Relaxed surfaces of Ba2F2Te (I4/mmm)

Miller indices refer to the conventional cell with roughly a = 4.5 Å, c = 12.9 Å. A slab's termination, or an adsorbate's site, needn't be the most stable one. Unless it was free, the lattice is the bulk crystal's, which may come from another functional.

A (001) slab with Ba2F4 beyond the crystal's formula (6 Ba, 8 F and 2 Te atoms), relaxed in r2SCAN+rVV10:
16
Lattice="6.1723 0 0 0 6.1723 0 0 0 25.6827" pbc="T T F"
Ba 0 0 8.197
F 1.482 1.482 9.354
F 4.69 1.482 9.354
F 1.482 4.69 9.354
F 4.69 4.69 9.354
Ba 3.086 0 10.849
Ba 0 3.086 10.849
Te 0 0 12.841
Te 3.086 3.086 12.841
Ba 3.086 0 14.834
Ba 0 3.086 14.834
F 1.482 1.482 16.329
F 4.69 1.482 16.329
F 1.482 4.69 16.329
F 4.69 4.69 16.329
Ba 0 0 17.485

A (001) slab (8 Ba, 8 F and 4 Te atoms), relaxed in r2SCAN+rVV10:
20
Lattice="6.1723 0 0 0 6.1723 0 0 0 29.6474" pbc="T T F"
Te 0 0 8.376
Ba 3.086 0 9.902
Ba 0 3.086 9.902
F 1.625 1.625 11.363
F 4.547 1.625 11.363
F 1.625 4.547 11.363
F 4.547 4.547 11.363
Ba 0 0 12.721
Ba 3.086 3.086 12.952
Te 3.086 0 14.824
Te 0 3.086 14.824
Ba 3.086 3.086 16.695
Ba 0 0 16.926
F 1.625 1.625 18.284
F 4.547 1.625 18.284
F 1.625 4.547 18.284
F 4.547 4.547 18.284
Ba 3.086 0 19.746
Ba 0 3.086 19.746
Te 0 0 21.271

A (001) slab with Ba2F2 beyond the crystal's formula (4 Ba, 4 F and 1 Te atoms, net moment 2 μB), relaxed in r2SCAN+rVV10:
9
Lattice="4.3644 0 0 0 4.3644 0 0 0 25.6827" pbc="T T F"
Ba 0 0 7.897
F 2.182 0 9.381
F 0 2.182 9.381
Ba 2.182 2.182 10.861
Te 0 0 12.841
Ba 2.182 2.182 14.822
F 2.182 0 16.302
F 0 2.182 16.302
Ba 0 0 17.785

A (001) slab with Te2 beyond the crystal's formula (8 Ba, 8 F and 6 Te atoms), relaxed in r2SCAN+rVV10:
22
Lattice="4.3644 0 0 0 8.7289 0 0 0 29.6474" pbc="T T F"
Te 0 3.064 7.568
Te 0 0.34 8.156
Ba 2.182 6.743 9.722
Ba 2.182 2.235 10.074
F 0 6.625 11.126
F 2.182 4.612 11.29
F 2.182 8.661 11.438
F 0 2.306 11.576
Ba 0 4.549 12.824
Ba 0 0.04 12.855
Te 2.182 2.29 14.792
Te 2.182 6.65 14.856
Ba 0 0.184 16.823
Ba 0 4.404 16.794
F 0 6.671 18.07
F 2.182 4.296 18.211
F 2.182 0.248 18.356
F 0 2.26 18.522
Ba 2.182 6.599 19.571
Ba 2.182 2.377 19.927
Te 0 4.705 21.49
Te 0 7.429 22.078
